Relaxed point defects in LaAl3O6 (C2/c)

Each is one defect in a periodic cell, named by the atoms that it adds and removes. Nearby atoms may have rearranged, and its site needn't be the most stable one. Unless it was free, the lattice is the bulk crystal's, which may come from another functional.

Si in place of one Al atom (Al23La8O48Si, charge +1), loosely relaxed in r2SCAN:
80
Lattice="-10.7848 0 0.0197 -3.0137 8.8877 5.4524 3.0137 8.8877 -5.4524" pbc="T T T"
Al -0.727 8.342 -4.474
O -7.2 8.224 -4.386
La 2.17 10.536 -4.178
Al 2.23 7.178 -4.042
Al -5.598 8.387 -3.651
O 0.806 8.095 -3.629
O -1.919 8.263 -3.116
O -4.991 6.943 -2.888
O 0.385 11.377 -2.891
O -8.199 6.36 -2.553
O -2.789 10.822 -2.523
O -0.469 5.106 -2.27
O -5.868 9.508 -2.3
O -0.494 13.96 -2.321
Al -7.588 4.924 -1.777
O -3.195 5.245 -1.764
Al -2.175 9.378 -1.761
O -8.6 9.673 -1.81
Al -7.598 13.805 -1.794
O -3.226 14.087 -1.779
Al -4.648 6.145 -1.406
Al 0.758 10.59 -1.416
Al -4.639 15.041 -1.395
La -4.598 2.794 -1.291
La -9.903 7.26 -1.268
La -4.581 11.686 -1.275
O -5.99 5.076 -1.041
Al -7.073 9.445 -0.954
O -0.571 9.514 -1.008
Al -1.675 13.884 -0.958
O -6.019 14.016 -1.041
Al -1.668 4.989 -0.932
O -3.243 0.616 -0.296
O -8.638 5.053 -0.289
O -3.209 9.494 -0.262
O -8.682 13.97 -0.349
O -6.407 1.868 -0.054
O -1.022 15.252 -0.084
O -0.977 6.327 0.033
O -6.392 10.771 -0.042
O -9.761 2.514 0.094
O -4.428 6.982 0.078
O -9.769 11.437 0.077
O -4.395 15.879 0.083
O -2.128 3.84 0.344
O -7.664 8.277 0.29
O -7.589 17.135 0.289
O -2.128 12.739 0.351
O -4.807 3.763 1.041
Al -9.111 3.868 0.977
Al -3.739 8.313 0.96
Al -9.118 12.801 0.955
O -10.289 8.12 1.148
O -4.8 12.697 1.06
La -6.226 6.019 1.293
La -0.829 10.62 1.269
La -6.216 14.977 1.311
Al -6.149 2.7 1.429
Si -0.782 7.142 1.409
Al -6.153 11.638 1.425
O -2.141 7.974 1.741
O -7.569 3.652 1.808
Al -3.217 3.938 1.798
Al -8.625 8.374 1.813
O -7.577 12.59 1.788
Al -3.212 12.873 1.817
O -10.303 3.796 2.333
O -4.873 8.263 2.339
O -10.313 12.696 2.32
O -7.988 6.948 2.569
O -2.602 11.429 2.582
O -11.258 6.323 2.78
O -5.83 10.822 2.903
O -8.925 9.517 3.12
O -11.64 9.638 3.625
Al -5.204 9.387 3.675
Al -2.257 10.591 4.041
La -12.991 7.243 4.24
O -3.602 9.536 4.41
Al -10.105 9.431 4.49

Si in place of one Al atom (Al23La8O48Si, charge -1), loosely relaxed in r2SCAN:
80
Lattice="-10.7848 0 0.0197 -3.0137 8.8877 5.4524 3.0137 8.8877 -5.4524" pbc="T T T"
Al -0.712 8.368 -4.462
O -7.152 8.075 -4.41
Al 2.204 7.108 -4.104
La -8.283 10.636 -3.896
O 0.838 8.095 -3.663
Al -5.577 8.322 -3.675
O -1.914 8.407 -3.137
O 0.449 11.281 -2.974
O -4.832 7.053 -2.765
O -8.282 6.154 -2.655
O -3.031 10.903 -2.563
O -6.069 9.52 -2.43
O -7.364 12.213 -2.374
O -0.507 4.996 -2.344
O -0.484 13.854 -2.331
Al -7.472 4.767 -1.937
O -3.231 5.12 -1.756
Al -2.302 9.486 -1.77
O -3.248 14.018 -1.796
O -8.694 9.493 -1.675
Al -7.646 13.79 -1.686
La -5.026 11.797 -1.591
La -4.644 2.765 -1.418
Al 0.712 10.554 -1.442
Al -4.562 6.162 -1.318
La -9.982 7.217 -1.287
Al -4.562 15.077 -1.311
O -5.99 5.194 -1.058
O -6.021 14.141 -1.057
Al -1.651 4.989 -0.955
O -0.715 9.676 -0.987
Al -1.661 13.846 -0.982
Al -7.107 9.358 -0.919
O -3.359 9.431 -0.343
O -1.182 6.515 -0.241
O -8.651 14.076 -0.212
O -1.097 15.331 -0.224
O -6.332 1.809 -0.066
O -9.751 2.86 0.036
O -6.313 10.601 -0.007
O -9.684 11.419 0
Si -8.656 4.125 0.071
O -4.339 6.914 0.211
O -4.304 15.77 0.235
O -7.521 17.098 0.311
O -1.969 3.91 0.412
O -9.243 5.598 0.4
O -7.508 8.18 0.359
O -1.929 12.794 0.412
O -4.696 12.621 0.887
Al -8.963 12.723 0.872
O -4.721 3.714 0.956
Al -3.673 8.342 0.996
O -10.211 8.207 1.064
Al -6.126 2.757 1.344
La -6.235 6.149 1.336
Al -0.762 7.096 1.329
La -6.193 14.924 1.337
O -7.589 3.789 1.376
La -11.456 10.516 1.373
Al -5.978 11.548 1.381
O -7.393 12.545 1.652
Al -3.143 12.81 1.725
Al -3.148 3.884 1.758
O -2.111 8.135 1.805
Al -8.615 8.357 1.799
O -10.007 12.534 2.282
O -4.767 8.292 2.438
O -2.566 11.356 2.511
O -11.33 6.166 2.782
O -7.806 7.161 2.757
O -5.741 10.849 2.928
O -9.023 9.568 3.049
Al -5.162 9.418 3.761
O -11.673 9.696 3.802
La -13.001 7.259 4.131
Al -2.284 10.707 4.071
Al -10.091 9.407 4.51
O -3.615 9.709 4.584
O -6.389 9.44 5.065

Si in place of one Al atom (Al23La8O48Si, atomic moments summing to 0.5 μB), loosely relaxed in r2SCAN:
80
Lattice="-10.7848 0 0.0197 -3.0137 8.8877 5.4524 3.0137 8.8877 -5.4524" pbc="T T T"
O -7.093 8.143 -4.532
Al -0.741 8.428 -4.509
Al 2.209 7.28 -4.214
La -8.335 10.657 -3.856
O 0.866 8.306 -3.78
Al -5.551 8.29 -3.691
O -1.793 8.355 -3.034
O -4.848 6.975 -2.789
O 0.466 11.389 -2.825
O -8.296 6.432 -2.723
O -2.971 10.868 -2.549
O -0.644 5.02 -2.435
O -6.052 9.442 -2.402
O -7.316 12.207 -2.38
Al -7.51 5.131 -1.904
O -3.295 5.07 -1.661
Al -2.248 9.498 -1.717
Al -7.656 13.761 -1.663
O -3.307 13.988 -1.744
O -8.698 9.514 -1.618
La -4.749 2.813 -1.464
La 0.628 7.326 -1.491
La -4.998 11.74 -1.54
Al -4.585 6.187 -1.281
Al -10.034 10.609 -1.304
Al -4.628 15.054 -1.286
Al -1.709 13.861 -0.959
O -6.071 14.128 -0.957
Al -1.678 4.919 -0.945
O -6.062 5.331 -0.919
Al -7.092 9.304 -0.903
O -0.666 9.668 -0.931
O -8.765 5.205 -0.509
O -3.317 9.521 -0.296
O -8.801 14.051 -0.301
O -1.123 6.417 -0.242
O -1.139 15.364 -0.246
O -6.401 1.802 -0.046
O -6.354 10.595 -0.008
O -9.679 2.699 0.081
Si -8.422 3.726 0.06
O -4.267 6.983 0.204
O -9.697 11.409 0.173
O -4.29 15.803 0.228
O -7.435 8.148 0.404
O -1.925 12.782 0.425
O -7.418 17.058 0.358
O -1.919 3.86 0.457
O -4.69 3.677 0.925
O -4.7 12.556 0.872
Al -9.042 12.825 0.935
O -10.148 8.074 0.971
Al -3.655 8.408 1.01
Al -0.755 7.074 1.302
Al -6.058 2.714 1.373
La -11.473 10.474 1.438
Al -6.05 11.564 1.364
La -6.073 14.896 1.44
O -7.548 3.756 1.455
La -6.078 6.211 1.457
O -7.431 12.616 1.629
Al -3.159 12.772 1.718
Al -3.144 3.902 1.77
O -2.078 8.135 1.779
Al -8.605 8.328 1.777
O -4.78 8.343 2.43
O -10.046 12.785 2.394
O -2.538 11.379 2.59
O -11.295 6.11 2.726
O -7.872 7.082 2.738
O -5.832 10.889 2.921
O -9.11 9.547 3.007
O -3.611 5.047 3.061
Al -5.246 9.465 3.755
O -11.715 9.581 3.834
La -13.007 7.161 4.082
Al -2.327 10.591 4.1
Al -10.101 9.349 4.527
O -3.732 9.739 4.618
O -6.532 9.495 5.007

Si in place of one Al atom (Al23La8O48Si, charge +1), loosely relaxed in HSE06:
80
Lattice="-10.7848 0 0.0197 -3.0137 8.8877 5.4524 3.0137 8.8877 -5.4524" pbc="T T T"
Al -0.694 8.338 -4.521
O -7.135 8.124 -4.436
La 2.077 10.42 -4.161
Al -8.501 7.114 -4.023
O 0.894 8.158 -3.76
Al -5.55 8.352 -3.67
O -1.732 8.235 -3.029
O -4.939 6.919 -2.878
O 0.469 11.447 -2.825
O -2.832 10.787 -2.638
O -8.369 6.332 -2.491
O -0.62 5.116 -2.373
O -5.896 9.474 -2.339
Al -2.178 9.431 -1.776
O -8.63 9.632 -1.764
Al -7.573 13.927 -1.791
Al -7.632 4.952 -1.719
O -3.302 5.145 -1.714
O -3.257 14.012 -1.748
La -4.638 2.834 -1.371
Al -4.681 6.169 -1.36
La 0.559 7.326 -1.447
Al -4.65 15.012 -1.375
Al -10.001 10.626 -1.325
La -4.537 11.642 -1.261
Al -7.056 9.418 -0.961
O -0.617 9.633 -0.984
O -6.021 14.008 -0.976
Al -1.728 4.979 -0.933
O -6.096 5.238 -0.906
Al -1.685 13.838 -0.947
O -8.723 13.933 -0.395
O -3.256 0.644 -0.314
O -8.773 4.818 -0.273
O -3.294 9.562 -0.346
O -6.416 1.931 -0.151
O -6.427 10.84 -0.153
O -1.09 6.365 -0.091
O -1.009 15.187 -0.077
O -4.324 7.023 0.09
O -4.377 15.861 0.097
O -9.743 11.415 0.17
O -9.709 2.455 0.268
O -2.105 3.786 0.34
O -2.103 12.676 0.347
O -7.393 8.298 0.382
O -7.418 17.163 0.383
O -10.12 8.153 0.942
Al -3.671 8.389 0.943
Si -9.103 3.808 0.974
O -4.8 3.751 0.998
O -4.749 12.586 1.03
Al -9.1 12.829 0.957
Al -6.166 2.718 1.347
La -6.041 6.171 1.421
Al -11.519 7.207 1.385
La -11.521 10.549 1.405
Al -6.17 11.617 1.354
La -6.14 14.938 1.385
O -7.663 3.579 1.737
O -2.113 8.223 1.744
O -7.532 12.637 1.743
Al -3.217 3.925 1.772
Al -8.559 8.346 1.756
Al -3.184 12.826 1.81
O -10.18 4.046 2.19
O -4.79 8.261 2.382
O -10.208 12.753 2.396
O -7.916 6.945 2.59
O -2.452 11.524 2.704
O -5.904 10.781 2.83
O -11.242 6.452 2.9
O -3.603 5.101 3.058
O -8.947 9.479 3.079
Al -5.208 9.43 3.664
O -11.631 9.621 3.748
La -2.283 7.246 4.084
Al -12.992 10.615 4.152
O -3.629 9.648 4.442
Al -10.052 9.393 4.503

Si in place of one Al atom (Al23La8O48Si, atomic moments summing to 0.5 μB), loosely relaxed in HSE06:
80
Lattice="-10.7848 0 0.0197 -3.0137 8.8877 5.4524 3.0137 8.8877 -5.4524" pbc="T T T"
O -7.127 8.151 -4.477
Al -0.711 8.371 -4.489
Al 2.245 7.181 -4.131
La -8.44 10.525 -3.956
O 0.866 8.171 -3.709
Al -5.563 8.336 -3.678
O -1.841 8.331 -3.084
O -7.126 12.459 -2.853
O -4.89 6.982 -2.822
O 0.493 11.395 -2.841
O -8.243 6.336 -2.645
O -2.996 10.833 -2.62
O -0.597 5.064 -2.405
O -6.021 9.482 -2.38
Al -7.534 4.963 -1.831
Al -2.264 9.472 -1.773
O -3.261 14.001 -1.75
O -3.263 5.144 -1.729
O -8.682 9.535 -1.675
Al -7.601 13.809 -1.749
La -4.842 11.705 -1.456
La -4.628 2.812 -1.364
La 0.733 7.214 -1.405
Al -4.616 6.173 -1.332
Al 0.729 10.571 -1.349
Al -4.607 15.038 -1.321
Al -1.687 4.963 -0.957
O -6.018 5.203 -0.962
O -0.698 9.653 -0.966
Al -1.677 13.859 -0.957
O -6.033 14.087 -0.976
Al -7.094 9.357 -0.918
O -8.701 4.935 -0.484
O -3.367 9.525 -0.349
O -8.712 13.944 -0.329
O -1.082 6.4 -0.187
O -1.065 15.311 -0.192
O -6.423 1.927 -0.137
O -6.446 10.733 -0.071
O -9.721 11.376 0.146
O -9.732 2.692 0.197
O -4.325 6.984 0.155
O -4.319 15.809 0.186
O -2.057 3.834 0.371
O -7.425 8.195 0.383
O -1.982 12.759 0.398
O -7.452 17.147 0.357
Si -9.172 4.097 0.927
O -4.723 12.571 0.925
Al -9.057 12.768 0.949
O -4.775 3.718 1.003
O -10.12 8.1 0.971
Al -3.668 8.386 0.969
Al -6.204 2.768 1.336
Al -0.734 7.122 1.33
La -6.093 6.134 1.405
La -11.511 10.524 1.415
Al -6.1 11.593 1.374
La -6.135 14.951 1.388
O -7.655 3.764 1.613
O -2.083 8.179 1.737
O -7.483 12.604 1.733
Al -3.171 12.808 1.745
Al -3.187 3.895 1.777
Al -8.575 8.332 1.787
O -4.74 8.3 2.435
O -10.144 12.675 2.378
O -2.513 11.45 2.624
O -7.839 7.037 2.684
O -11.31 6.254 2.82
O -5.831 10.824 2.879
O -3.577 5.053 3.074
O -9.025 9.506 3.053
Al -5.186 9.449 3.733
O -11.685 9.66 3.795
La -2.251 7.262 4.051
Al -13.039 10.702 4.163
Al -10.091 9.42 4.511
O -3.649 9.737 4.565
O -6.38 9.49 5.083

Si in place of one Al atom (Al23La8O48Si, charge -1), relaxed in HSE06:
80
Lattice="-10.7848 0 0.0197 -3.0137 8.8877 5.4524 3.0137 8.8877 -5.4524" pbc="T T T"
Al -0.708 8.367 -4.463
O -7.149 8.064 -4.409
Al 2.205 7.101 -4.102
La -8.278 10.64 -3.894
O 0.834 8.077 -3.657
Al -5.58 8.321 -3.671
O -1.907 8.417 -3.139
O 0.468 11.288 -2.976
O -4.825 7.052 -2.771
O -8.287 6.151 -2.65
O -3.051 10.898 -2.563
O -6.079 9.52 -2.432
O -7.358 12.216 -2.375
O -0.52 4.99 -2.347
O -0.495 13.847 -2.331
Al -7.471 4.764 -1.94
O -3.235 5.129 -1.757
Al -2.3 9.488 -1.771
O -3.254 14.026 -1.802
O -8.693 9.497 -1.679
Al -7.645 13.789 -1.687
La -5.033 11.797 -1.582
La -4.642 2.765 -1.414
Al 0.716 10.559 -1.443
Al -4.567 6.169 -1.318
La -9.976 7.211 -1.283
Al -4.568 15.081 -1.313
O -5.991 5.2 -1.059
O -6.021 14.139 -1.056
Al -1.655 4.993 -0.955
O -0.715 9.691 -0.986
Al -1.669 13.851 -0.983
Al -7.11 9.363 -0.916
O -3.345 9.418 -0.342
O -1.168 6.511 -0.242
O -8.649 14.07 -0.215
O -1.081 15.327 -0.225
O -6.326 1.81 -0.07
O -9.745 2.859 0.043
O -6.308 10.602 -0.011
O -9.691 11.417 0.003
Si -8.645 4.116 0.064
O -4.355 6.92 0.213
O -4.32 15.777 0.233
O -7.527 17.107 0.315
O -1.975 3.917 0.413
O -9.227 5.588 0.378
O -7.515 8.187 0.361
O -1.94 12.803 0.41
O -4.7 12.615 0.884
Al -8.961 12.719 0.869
O -4.722 3.705 0.955
Al -3.67 8.338 0.999
O -10.211 8.204 1.062
Al -6.129 2.752 1.343
La -6.238 6.151 1.328
Al -0.76 7.092 1.33
La -6.188 14.923 1.335
O -7.588 3.789 1.375
La -11.461 10.518 1.374
Al -5.981 11.545 1.382
O -7.394 12.542 1.654
Al -3.149 12.807 1.725
Al -3.151 3.883 1.759
O -2.11 8.123 1.813
Al -8.619 8.356 1.802
O -10.004 12.537 2.277
O -4.761 8.303 2.441
O -2.553 11.361 2.511
O -7.808 7.152 2.746
O -11.333 6.164 2.785
O -5.753 10.854 2.934
O -9.024 9.562 3.054
Al -5.155 9.427 3.764
O -11.671 9.698 3.8
La -12.993 7.256 4.132
Al -2.278 10.712 4.071
Al -10.093 9.41 4.513
O -3.611 9.724 4.593
O -6.379 9.436 5.066

Ti in place of one Al atom (Al23La8O48Ti, charge +1), loosely relaxed in r2SCAN:
80
Lattice="-10.7848 0 0.0197 -3.0137 8.8877 5.4524 3.0137 8.8877 -5.4524" pbc="T T T"
O -4.392 8.282 -5.059
O -7.125 8.183 -4.463
Al -0.706 8.359 -4.513
Al -8.5 7.179 -4.062
La 2.104 10.443 -4.139
O 0.886 8.189 -3.76
Al -5.549 8.377 -3.668
O -1.754 8.22 -3.032
O -7.375 12.745 -3.029
O -4.947 6.952 -2.854
O 0.417 11.409 -2.843
O -2.797 10.779 -2.613
O -8.254 6.423 -2.546
O -0.554 5.096 -2.349
O -5.9 9.512 -2.346
Al -7.582 5.022 -1.776
Al -2.17 9.402 -1.762
O -3.261 5.159 -1.726
O -8.632 9.631 -1.74
Al -7.637 13.907 -1.683
O -3.249 14.042 -1.737
Al -4.645 6.169 -1.359
La 0.653 7.311 -1.419
Al -4.659 15.02 -1.373
La -4.629 2.823 -1.344
Al -10.013 10.626 -1.333
La -4.518 11.64 -1.234
Al -7.05 9.431 -0.956
O -0.608 9.612 -0.971
O -6.034 14.014 -0.973
Al -1.693 4.978 -0.937
O -6.051 5.213 -0.931
Al -1.679 13.842 -0.944
O -8.761 5.078 -0.372
O -3.307 0.657 -0.331
O -3.293 9.554 -0.337
O -8.746 14.033 -0.286
O -6.442 1.95 -0.118
O -1.04 6.343 -0.069
O -6.426 10.845 -0.134
O -1.034 15.208 -0.081
O -4.297 7.002 0.103
O -9.747 11.467 0.134
O -4.372 15.879 0.089
O -9.746 2.452 0.173
O -2.072 3.793 0.348
O -2.11 12.67 0.337
O -7.402 8.299 0.382
O -4.771 3.767 1.007
Ti -9.175 3.946 1.016
O -10.125 8.181 0.981
Al -3.68 8.388 0.954
O -4.77 12.628 1.044
Al -9.122 12.852 0.988
Al -6.117 2.721 1.378
La -6.057 6.168 1.414
Al -11.513 7.207 1.406
La -11.517 10.544 1.39
Al -6.176 11.633 1.367
La -6.152 14.979 1.373
O -2.119 8.209 1.747
O -7.553 3.668 1.811
Al -3.189 3.934 1.779
Al -8.554 8.363 1.773
O -7.555 12.627 1.766
Al -3.188 12.826 1.801
O -4.821 8.246 2.37
O -10.255 12.753 2.385
O -7.961 6.924 2.579
O -2.525 11.451 2.645
O -5.883 10.786 2.831
O -11.223 6.414 2.902
O -3.566 5.093 3.085
O -8.927 9.498 3.104
Al -5.238 9.406 3.664
O -11.631 9.606 3.738
La -2.283 7.246 4.079
Al -2.255 10.553 4.072
O -3.658 9.589 4.435
Al -10.055 9.408 4.516

Ti in place of one Al atom (Al23La8O48Ti, charge -1), loosely relaxed in r2SCAN:
80
Lattice="-10.7848 0 0.0197 -3.0137 8.8877 5.4524 3.0137 8.8877 -5.4524" pbc="T T T"
Al -0.689 8.344 -4.495
O -7.094 8.209 -4.368
La 2.03 10.583 -4.178
Al -8.495 7.226 -4.059
O 0.866 8.165 -3.685
Al -5.498 8.386 -3.626
O -1.804 8.236 -3.076
O -7.456 12.551 -2.979
O -4.757 7.004 -2.82
O 0.303 11.38 -2.786
O -8.2 6.368 -2.607
O -2.866 10.746 -2.591
O -0.507 5.185 -2.504
O -5.833 9.466 -2.248
Al -7.48 4.973 -1.85
Al -2.186 9.38 -1.75
O -8.613 9.637 -1.79
O -3.218 14.118 -1.821
O -3.072 5.146 -1.71
Al -7.629 13.8 -1.696
La 0.703 7.164 -1.4
Al -4.646 15.031 -1.4
Al -4.471 6.152 -1.348
Al -10.028 10.551 -1.322
La -4.627 11.632 -1.305
La -4.429 2.928 -1.163
O -5.891 5.147 -1.09
Al -7.073 9.419 -0.952
O -0.611 9.524 -0.965
O -5.995 13.976 -1.019
Al -1.657 13.984 -0.982
Al -1.452 4.692 -0.897
O -0.076 3.451 -0.419
O -8.517 5.048 -0.391
O -3.213 0.636 -0.294
O -3.287 9.467 -0.315
O -8.683 13.919 -0.259
O -1.031 15.398 -0.159
O -6.262 1.886 -0.085
O -6.451 10.793 -0.057
O -0.938 6.128 -0.015
O -4.348 15.872 0.078
O -4.322 6.934 0.173
O -9.674 11.326 0.167
O -7.477 8.265 0.347
O -2.064 12.815 0.283
O -7.49 17.187 0.324
O -2.436 3.709 0.358
Ti -9.361 3.878 0.873
O -10.153 8.079 0.955
Al -3.664 8.325 1
O -4.749 12.594 1.006
Al -9.059 12.737 0.997
O -4.95 3.86 1.17
La -6.259 6.077 1.257
Al -6.242 2.714 1.415
Al -11.5 7.067 1.418
Al -6.133 11.598 1.426
La -6.032 14.893 1.413
La -11.48 10.464 1.459
Al -3.133 12.853 1.71
O -7.682 3.614 1.821
O -2.074 8.118 1.762
Al -8.615 8.369 1.755
O -7.51 12.585 1.844
Al -3.336 3.932 1.885
O -10.253 12.685 2.326
O -4.787 8.29 2.397
O -2.513 11.438 2.516
O -7.957 7.009 2.608
O -5.778 10.832 2.919
O -11.186 6.366 2.955
O -9.097 9.519 3.013
O -3.478 5.131 3.144
Al -5.129 9.421 3.702
O -11.694 9.827 3.841
La -12.927 7.417 4.194
Al -13.086 10.928 4.205
Al -10.091 9.493 4.515
O -3.561 9.674 4.485

Ti in place of one Al atom (Al23La8O48Ti, charge -3), loosely relaxed in r2SCAN:
80
Lattice="-10.7848 0 0.0197 -3.0137 8.8877 5.4524 3.0137 8.8877 -5.4524" pbc="T T T"
Al -0.658 8.388 -4.478
O -7.124 8.044 -4.322
Al 2.233 7.07 -4.104
La -8.454 10.567 -4.085
O 0.876 8.089 -3.675
Al -5.526 8.336 -3.647
O -1.811 8.342 -3.084
O -4.75 7.015 -2.786
O 0.418 11.348 -2.834
O -7.258 12.397 -2.783
O -8.373 6.052 -2.715
O -0.661 5.138 -2.587
O -3.018 10.784 -2.526
O -5.981 9.42 -2.284
O -0.476 13.926 -2.314
O -3.256 14.075 -1.786
Al -7.672 4.703 -1.747
O -3.141 5.155 -1.669
Al -2.269 9.421 -1.719
O -8.677 9.489 -1.712
Al -7.627 13.775 -1.695
La -4.971 11.708 -1.545
Al 0.746 10.533 -1.362
Al -4.58 6.106 -1.326
La -9.972 7.172 -1.347
Al -4.634 15.047 -1.34
Al -9.846 2.106 -1.179
La -4.437 2.887 -1.187
O -5.983 5.059 -1.115
O -6.026 14.047 -0.956
Al -1.665 13.953 -1.002
Al -1.475 4.71 -0.902
Al -7.119 9.369 -0.895
O -0.696 9.646 -0.94
O -0.068 3.578 -0.412
O -3.176 0.64 -0.304
O -3.371 9.335 -0.332
O -8.705 13.929 -0.279
O -1.072 15.428 -0.259
O -8.508 5.536 -0.207
O -0.956 6.214 -0.115
O -6.153 1.736 -0.013
O -6.478 10.728 -0.018
O -9.596 11.317 0.116
O -4.328 15.898 0.119
O -4.464 6.87 0.215
O -2.437 3.743 0.325
O -1.943 12.842 0.345
O -7.54 17.129 0.293
O -7.479 8.248 0.414
Ti -9.226 3.901 0.59
O -4.679 12.519 0.864
O -10.18 8.137 1.009
Al -3.727 8.255 1.011
Al -8.997 12.721 0.972
O -4.902 3.769 1.146
La -6.427 5.971 1.208
Al -6.214 2.676 1.41
Al -11.527 7.076 1.372
Al -6.051 11.582 1.409
La -11.441 10.541 1.472
La -5.94 14.894 1.52
O -7.589 3.727 1.658
Al -3.119 12.796 1.685
O -2.134 8.037 1.756
Al -8.624 8.354 1.801
O -7.421 12.605 1.786
Al -3.291 3.876 1.854
O -10.152 12.586 2.301
O -4.757 8.363 2.455
O -2.508 11.41 2.553
O -7.997 6.993 2.667
O -11.227 6.254 2.852
O -5.686 10.912 2.95
O -9.001 9.53 3.057
O -11.64 9.689 3.736
Al -5.023 9.506 3.759
La -12.917 7.429 4.174
Al -10.074 9.462 4.52
O -3.448 9.74 4.533

Ti in place of one Al atom (Al23La8O48Ti, charge -2, atomic moments summing to 0.7 μB), relaxed in r2SCAN:
80
Lattice="-10.7848 0 0.0197 -3.0137 8.8877 5.4524 3.0137 8.8877 -5.4524" pbc="T T T"
Al -0.69 8.377 -4.495
O -7.093 8.133 -4.376
Al 2.246 7.204 -4.138
La 2.193 10.618 -4.106
O 0.854 8.153 -3.683
Al -5.503 8.341 -3.644
O -1.821 8.289 -3.084
O -4.728 7.005 -2.795
O 0.347 11.374 -2.772
O -7.356 12.404 -2.816
O -8.253 6.249 -2.732
O -0.598 5.178 -2.573
O -2.965 10.757 -2.551
O -5.919 9.418 -2.269
O -0.485 13.992 -2.313
Al -7.509 4.932 -1.864
O -3.254 14.077 -1.803
O -3.094 5.134 -1.673
Al -2.246 9.392 -1.73
O -8.665 9.526 -1.732
Al -7.647 13.753 -1.677
La -4.859 11.658 -1.453
La 0.771 7.152 -1.397
Al -4.655 15.025 -1.372
Al -4.494 6.134 -1.322
Al -10.043 10.523 -1.313
Al -9.952 2.062 -1.177
La -4.416 2.891 -1.169
O -5.902 5.105 -1.124
O -6.028 14.006 -0.967
Al -1.674 13.99 -0.995
Al -1.457 4.689 -0.892
Al -7.106 9.369 -0.921
O -0.671 9.567 -0.945
O -0.082 3.532 -0.442
O -8.491 5.231 -0.389
O -3.215 0.649 -0.306
O -3.347 9.388 -0.319
O -8.724 13.89 -0.258
O -1.092 15.47 -0.251
O -6.206 1.809 -0.061
O -0.942 6.174 -0.088
O -6.473 10.719 -0.012
O -4.345 15.894 0.082
O -4.402 6.882 0.221
O -9.641 11.277 0.178
O -1.965 12.861 0.332
O -7.5 17.15 0.31
O -2.427 3.728 0.375
O -7.48 8.202 0.362
Ti -9.327 3.855 0.761
O -4.691 12.524 0.922
O -10.161 8.083 0.974
Al -3.703 8.28 1.014
Al -9.029 12.693 1.001
O -4.927 3.798 1.156
La -6.374 5.961 1.213
Al -6.23 2.679 1.411
Al -11.511 7.051 1.385
Al -6.078 11.574 1.424
La -11.476 10.466 1.477
La -5.939 14.883 1.486
O -7.635 3.67 1.724
O -2.095 8.073 1.744
Al -3.106 12.826 1.693
Al -8.615 8.33 1.769
O -7.457 12.578 1.82
Al -3.321 3.906 1.887
O -4.754 8.34 2.446
O -10.198 12.616 2.351
O -7.998 6.95 2.614
O -2.46 11.46 2.57
O -11.226 6.261 2.885
O -9.033 9.49 3.031
O -5.702 10.887 2.951
Al -5.064 9.471 3.751
O -11.66 9.73 3.783
La -12.93 7.413 4.158
Al -10.071 9.459 4.512
O -3.498 9.715 4.529

Ti in place of one Al atom (Al23La8O48Ti, atomic moments summing to 0.8 μB), loosely relaxed in r2SCAN:
80
Lattice="-10.7848 0 0.0197 -3.0137 8.8877 5.4524 3.0137 8.8877 -5.4524" pbc="T T T"
Al -0.724 8.334 -4.469
O -7.151 8.267 -4.412
La 2.134 10.514 -4.162
Al -8.514 7.221 -4.061
O 0.841 8.137 -3.67
Al -5.563 8.404 -3.642
O -1.882 8.256 -3.093
O 0.377 11.375 -2.884
O -7.368 12.493 -2.883
O -4.932 6.987 -2.849
O -8.139 6.417 -2.601
O -2.822 10.808 -2.562
O -0.434 5.029 -2.324
O -5.879 9.527 -2.303
O -0.445 13.966 -2.308
Al -7.506 4.996 -1.825
O -3.168 5.207 -1.802
Al -2.192 9.389 -1.761
O -8.626 9.629 -1.761
O -3.182 14.132 -1.777
Al -7.616 13.791 -1.697
Al -4.569 6.163 -1.385
Al 0.751 10.596 -1.398
Al -4.616 15.041 -1.38
La -4.575 2.828 -1.27
La -9.923 7.246 -1.275
La -4.598 11.666 -1.277
Al -1.626 4.971 -0.967
O -5.932 5.121 -1.044
O -0.607 9.566 -0.996
Al -1.642 13.893 -0.957
O -5.991 14.009 -1.032
Al -7.069 9.452 -0.945
O -8.559 5.177 -0.381
O -3.303 0.606 -0.312
O -3.28 9.503 -0.312
O -8.648 14.001 -0.23
O -6.434 1.969 -0.052
O -0.989 6.348 -0.104
O -6.421 10.804 -0.055
O -0.999 15.271 -0.1
O -10.069 2.716 -0.036
O -4.319 6.962 0.11
O -9.748 11.442 0.089
O -4.373 15.846 0.12
O -2.131 3.842 0.337
O -7.524 8.286 0.339
O -2.095 12.732 0.322
O -7.498 17.185 0.345
Ti -9.218 4.031 1.025
Al -3.704 8.346 0.978
O -4.789 12.663 1.034
Al -9.105 12.787 0.993
O -4.783 3.807 1.056
O -10.178 8.2 1.071
La -6.184 6.131 1.306
La -0.762 10.516 1.326
La -6.22 14.977 1.294
Al -6.14 2.777 1.438
Al -11.534 7.145 1.417
Al -6.147 11.626 1.426
Al -3.19 3.956 1.802
O -2.152 8.118 1.801
Al -8.59 8.41 1.813
O -7.56 12.575 1.818
Al -3.184 12.815 1.764
O -7.516 3.782 1.87
O -4.912 8.25 2.32
O -10.284 12.695 2.345
O -2.646 11.314 2.476
O -7.944 7.012 2.621
O -11.23 6.29 2.879
O -5.835 10.805 2.9
O -8.951 9.56 3.128
Al -5.248 9.356 3.67
O -11.665 9.704 3.752
Al -2.358 10.596 4.004
La -12.96 7.253 4.185
O -3.657 9.504 4.415
Al -10.093 9.487 4.529
